Relaxed structures: R-3m TlBiTe2(10-14) on Fd-3m Si(110)

3 cells of TlBiTe2(10-14) on 6 of Si(110), with [20-2-1] along [1-1-1]; the film is strained by +0.1% and −2.1% in the plane and +0.3% along its normal. The learned potential PET-MAD placed the film on the substrate, for up to three pairs of terminations. DFT then relaxed up to 6 Å on each side of the interface, with the rest of the substrate held and the rest of the film rigid, and the same atoms of each slab alone.

The interface (21 Bi, 12 H, 144 Si, 42 Te and 21 Tl atoms), relaxed in r2SCAN+rVV10:
240
Lattice="7.6806 5.431 0 -7.6806 10.862 0 0 0 60.48" pbc="T T F"
H 0.008 2.223 7.866
H -1.909 4.58 7.866
H 1.932 4.58 7.866
H 5.772 4.58 7.866
H -3.832 7.654 7.866
H 0.008 7.654 7.866
H 3.848 7.654 7.866
H -5.749 10.012 7.866
H -1.909 10.011 7.866
H 1.932 10.011 7.866
H -3.832 13.085 7.866
H 0.008 13.085 7.866
Si 0.008 1.355 9.082
Si -1.913 5.451 9.081
Si 1.927 5.451 9.081
Si 5.768 5.451 9.081
Si -3.832 6.786 9.082
Si 0.008 6.786 9.082
Si 3.849 6.786 9.082
Si -5.753 10.882 9.081
Si -1.913 10.882 9.081
Si 1.928 10.882 9.081
Si -3.832 12.217 9.082
Si 0.008 12.217 9.082
Si 0.006 2.723 10.982
Si 3.846 2.723 10.982
Si -1.913 4.077 10.98
Si 1.927 4.077 10.98
Si 5.767 4.077 10.98
Si -3.834 8.154 10.982
Si 0.006 8.154 10.982
Si 3.846 8.154 10.982
Si -5.754 9.508 10.98
Si -1.914 9.508 10.98
Si 1.927 9.508 10.98
Si 0.006 13.585 10.982
Si 0.004 1.359 12.894
Si -1.918 5.435 12.896
Si 1.922 5.435 12.896
Si 5.763 5.435 12.896
Si -3.836 6.79 12.894
Si 0.004 6.79 12.894
Si 3.844 6.79 12.894
Si -5.758 10.866 12.896
Si -1.918 10.866 12.896
Si 1.922 10.866 12.896
Si -3.836 12.221 12.894
Si 0.004 12.221 12.894
Si 0 2.716 14.809
Si 3.84 2.716 14.809
Si -1.92 4.073 14.809
Si 1.92 4.073 14.809
Si 5.76 4.073 14.809
Si -3.84 8.147 14.809
Si 0 8.146 14.809
Si 3.84 8.146 14.809
Si -5.76 9.504 14.809
Si -1.92 9.504 14.809
Si 1.92 9.504 14.809
Si 0 13.578 14.809
Si 0 1.358 16.729
Si -1.92 5.431 16.729
Si 1.92 5.431 16.729
Si 5.76 5.431 16.729
Si -3.84 6.789 16.729
Si 0 6.789 16.729
Si 3.84 6.789 16.729
Si -5.76 10.862 16.729
Si -1.92 10.862 16.729
Si 1.92 10.862 16.729
Si -3.84 12.22 16.729
Si 0 12.22 16.729
Si 0 2.716 18.649
Si 3.84 2.715 18.649
Si -1.92 4.073 18.649
Si 1.92 4.073 18.649
Si 5.76 4.073 18.649
Si -3.84 8.147 18.649
Si 0 8.146 18.649
Si 3.84 8.146 18.649
Si -5.76 9.504 18.649
Si -1.92 9.504 18.649
Si 1.92 9.504 18.649
Si 0 13.578 18.649
Si 0 1.358 20.569
Si -1.92 5.431 20.569
Si 1.92 5.431 20.569
Si 5.76 5.431 20.569
Si -3.84 6.789 20.569
Si 0 6.789 20.569
Si 3.84 6.789 20.569
Si -5.76 10.862 20.569
Si -1.92 10.862 20.569
Si 1.92 10.862 20.569
Si -3.84 12.22 20.569
Si 0 12.22 20.569
Si 0 2.716 22.489
Si 3.84 2.715 22.489
Si -1.92 4.073 22.489
Si 1.92 4.073 22.489
Si 5.76 4.073 22.489
Si -3.84 8.147 22.489
Si 0 8.146 22.489
Si 3.84 8.146 22.489
Si -5.76 9.504 22.489
Si -1.92 9.504 22.489
Si 1.92 9.504 22.489
Si 0 13.578 22.489
Si 0 1.358 24.41
Si -1.92 5.431 24.41
Si 1.92 5.431 24.41
Si 5.76 5.431 24.41
Si -3.84 6.789 24.41
Si 0 6.789 24.41
Si 3.84 6.789 24.41
Si -5.76 10.862 24.41
Si -1.92 10.862 24.41
Si 1.92 10.862 24.41
Si -3.84 12.22 24.41
Si 0 12.22 24.41
Si 3.807 8.238 26.239
Si 1.952 4 26.258
Si -1.913 4.065 26.313
Si -0.043 8.198 26.277
Si -1.891 14.882 26.288
Si 0.008 2.696 26.352
Si -3.843 8.149 26.351
Si -5.762 9.507 26.366
Si -1.946 9.558 26.383
Si 1.868 9.562 26.369
Si -3.806 13.518 26.366
Si 0.023 13.53 26.391
Si 1.921 5.474 28.025
Si -0.04 6.702 28.043
Si 3.835 6.803 28.038
Si 5.759 5.514 28.068
Si -1.961 5.376 28.238
Si 0.019 1.373 28.324
Si -3.831 6.783 28.261
Si -5.755 10.86 28.322
Si -1.896 10.805 28.434
Si 1.93 10.881 28.364
Si -3.827 12.197 28.355
Si -0.024 12.264 28.431
Si 1.786 4.321 30.007
Si 5.568 4.323 30.023
Si 0.108 7.864 30.007
Si 4.045 8.074 29.959
Si -0.055 2.927 30.115
Si 3.684 2.942 30.086
Si 1.969 9.242 30.11
Si -1.869 9.171 30.201
Si -5.594 9.414 30.185
Si -1.969 4.237 30.308
Si -3.837 7.837 30.347
Si -0.119 13.864 30.285
Te 4.644 6.131 31.717
Bi 1.22 6.253 31.962
Te -4.81 10.387 32.514
Te 0.426 2.569 32.633
Te 1.651 9.723 32.596
Te -0.772 12.95 32.563
Bi -4.189 13.227 32.708
Bi -1.41 9.933 32.765
Tl -4.757 7.163 33.121
Tl -2.568 3.897 33.209
Te -1.412 6.898 33.369
Tl -0.317 15.971 33.813
Te 2.682 6.955 35.985
Tl 3.429 10.204 36.197
Te 0.166 10.571 36.202
Tl 0.954 13.733 36.185
Te -2.405 14.228 36.21
Bi -0.371 7.471 36.252
Bi 2.252 3.952 36.422
Te -0.874 4.401 36.427
Tl 5.893 6.683 36.357
Te -3.455 8.066 36.44
Bi -2.864 11.165 36.428
Te -5.994 11.679 36.385
Te 2.199 3.895 39.378
Te -0.361 7.515 39.378
Te -2.921 11.136 39.378
Bi -0.888 4.428 39.488
Tl 2.951 7.147 39.489
Bi -3.449 8.049 39.488
Tl 0.391 10.768 39.489
Bi -6.009 11.67 39.488
Tl -2.169 14.388 39.489
Te 6.265 6.768 39.594
Te 3.705 10.389 39.594
Te 1.145 14.01 39.594
Te -0.868 4.441 42.646
Te -3.428 8.062 42.646
Te -5.988 11.683 42.646
Tl 2.444 4.073 42.757
Bi 6.285 6.786 42.757
Tl -0.116 7.694 42.757
Bi 3.725 10.406 42.757
Tl -2.676 11.315 42.757
Bi 1.165 14.027 42.757
Te 3.198 7.315 42.863
Te 0.638 10.936 42.863
Te -1.923 14.556 42.863
Te 6.306 6.798 45.915
Te 3.746 10.419 45.915
Te 1.185 14.04 45.915
Tl -0.623 4.62 46.026
Bi 3.218 7.332 46.025
Tl -3.183 8.241 46.026
Bi 0.658 10.953 46.025
Tl -5.743 11.861 46.026
Bi -1.902 14.574 46.025
Te 2.691 4.241 46.131
Te 0.131 7.862 46.131
Te -2.429 11.483 46.131
Te 3.322 7.398 49.226
Te 0.762 11.018 49.226
Te -1.798 14.639 49.226
Tl -1.064 1.581 49.333
Tl -3.624 5.202 49.333
Tl -6.184 8.823 49.333
Bi 2.836 4.341 49.383
Te -0.3 4.837 49.368
Bi 0.276 7.962 49.383
Te -2.86 8.458 49.368
Bi -2.284 11.583 49.383
Te -5.42 12.078 49.368
Bi -0.419 4.761 52.323
Bi -2.979 8.382 52.323
Bi -5.539 12.002 52.323
Te 2.762 4.288 52.42
Te 0.201 7.908 52.42
Te -2.359 11.529 52.42
Te -0.84 1.743 52.641
Te -3.4 5.363 52.641
Tl 3.504 7.531 52.598
Te -5.96 8.984 52.641
Tl 0.944 11.152 52.598
Tl -1.616 14.772 52.598

The strained slab of R-3m TlBiTe2(10-14) alone (21 Bi, 42 Te and 21 Tl atoms), relaxed in r2SCAN+rVV10:
84
Lattice="7.6806 5.431 0 -7.6806 10.862 0 0 0 33.6" pbc="T T F"
Te 5.719 6.392 6.919
Te 3.159 10.013 6.919
Te 0.599 13.633 6.919
Tl -1.2 4.215 6.994
Tl -3.76 7.836 6.994
Tl -6.32 11.457 6.994
Te 2.135 3.858 7.144
Te -0.425 7.479 7.144
Te -2.985 11.099 7.144
Bi 2.722 6.989 7.282
Bi 0.162 10.61 7.282
Bi -2.398 14.23 7.282
Bi 2.051 3.798 10.182
Tl 5.955 6.557 10.178
Te 2.63 6.922 10.228
Bi -0.509 7.419 10.182
Tl 3.395 10.178 10.178
Te 0.069 10.543 10.228
Bi -3.069 11.04 10.183
Tl 0.834 13.799 10.178
Te -2.491 14.164 10.228
Te -0.99 4.363 10.344
Te -3.55 7.983 10.344
Te -6.11 11.604 10.344
Te 2.182 3.893 13.425
Te -0.378 7.514 13.425
Te -2.939 11.135 13.425
Bi -0.906 4.427 13.536
Tl 2.934 7.146 13.536
Bi -3.466 8.048 13.536
Tl 0.374 10.766 13.536
Bi -6.026 11.669 13.536
Tl -2.187 14.387 13.536
Te 6.248 6.767 13.642
Te 3.688 10.388 13.642
Te 1.127 14.008 13.642
Te -0.885 4.44 16.694
Te -3.445 8.061 16.694
Te -6.006 11.681 16.694
Tl 2.427 4.072 16.805
Bi 6.268 6.784 16.804
Tl -0.133 7.692 16.805
Bi 3.708 10.405 16.804
Tl -2.693 11.313 16.805
Bi 1.148 14.026 16.804
Te 3.181 7.314 16.91
Te 0.62 10.934 16.91
Te -1.94 14.555 16.91
Te 6.289 6.797 19.962
Te 3.728 10.418 19.962
Te 1.168 14.039 19.962
Tl -0.64 4.619 20.073
Bi 3.201 7.331 20.072
Tl -3.2 8.239 20.073
Bi 0.641 10.952 20.072
Tl -5.761 11.86 20.073
Bi -1.919 14.572 20.072
Te 2.674 4.24 20.178
Te 0.114 7.861 20.178
Te -2.447 11.481 20.178
Te 3.305 7.396 23.273
Te 0.745 11.017 23.273
Te -1.815 14.638 23.273
Tl -1.081 1.58 23.38
Bi 2.819 4.34 23.431
Te -0.317 4.836 23.416
Tl -3.641 5.201 23.38
Bi 0.259 7.961 23.431
Te -2.878 8.456 23.416
Tl -6.201 8.821 23.38
Bi -2.302 11.582 23.431
Te -5.438 12.077 23.416
Bi -0.436 4.76 26.37
Bi -2.996 8.38 26.37
Bi -5.556 12.001 26.37
Te 2.744 4.286 26.468
Te 0.184 7.907 26.468
Te -2.376 11.528 26.468
Tl 3.487 7.53 26.645
Tl 0.927 11.15 26.645
Tl -1.633 14.771 26.645
Te -0.857 1.742 26.689
Te -3.417 5.362 26.689
Te -5.977 8.983 26.689
